Relaxed point defects in CaNaAu2As2 (P-3m1)

Each is one defect in a periodic cell, named by the atoms that it adds and removes. Nearby atoms may have rearranged, and its site needn't be the most stable one. Unless it was free, the lattice is the bulk crystal's, which may come from another functional.

One Ca vacancy (As18Au18Ca8Na9), relaxed in r2SCAN:
53
Lattice="6.4715 -3.7363 -8.505 0 7.4727 -8.505 6.4715 3.7363 8.505" pbc="T T T"
Na 6.524 3.766 -12.784
As 6.49 1.222 -10.576
Au 4.323 2.496 -10.626
As 4.304 5.008 -10.576
As 8.747 5.05 -10.566
Au 6.406 -1.31 -10.533
Au 8.626 2.546 -10.55
Au 2.069 6.202 -10.533
Au 6.519 6.197 -10.55
Au 10.984 6.341 -9.727
Ca 4.335 0.027 -8.519
Ca 8.597 -0.025 -8.476
Ca 2.191 3.74 -8.519
Ca 6.476 3.738 -8.505
Ca 4.277 7.457 -8.476
As 10.913 6.3 -7.084
Au 8.782 5.07 -6.536
As 6.457 -1.222 -6.441
Au 6.506 1.262 -6.372
As 4.33 2.5 -6.423
As 8.641 2.549 -6.392
Au 4.347 5.003 -6.372
As 2.171 6.202 -6.441
As 6.529 6.208 -6.392
Na 10.83 3.72 -4.258
Na 8.637 7.518 -4.258
Na 8.61 -0.076 -4.239
Na 4.303 -0.037 -4.246
Na 2.12 3.744 -4.246
Na 6.497 3.75 -4.245
Na 4.24 7.494 -4.239
As 10.758 1.159 -2.242
As 6.383 8.737 -2.242
As 6.439 1.26 -2.085
Au 4.258 2.458 -2.097
Au 8.658 2.468 -2.098
As 4.311 4.946 -2.085
Au 6.467 6.264 -2.098
As 2.123 1.225 -1.995
As 8.613 4.972 -2.042
Ca 8.424 0.122 0.012
Ca 6.465 3.732 0.009
Ca 4.319 7.234 0.012
Au 10.794 1.236 1.988
Au 6.467 8.729 1.988
Au 2.106 1.216 2.104
As 4.284 2.473 2.097
As 8.631 2.496 2.056
Au 8.644 4.99 2.086
As 6.477 6.226 2.056
Au 6.444 1.25 2.186
Au 4.305 4.955 2.186
Na 6.489 3.746 4.279
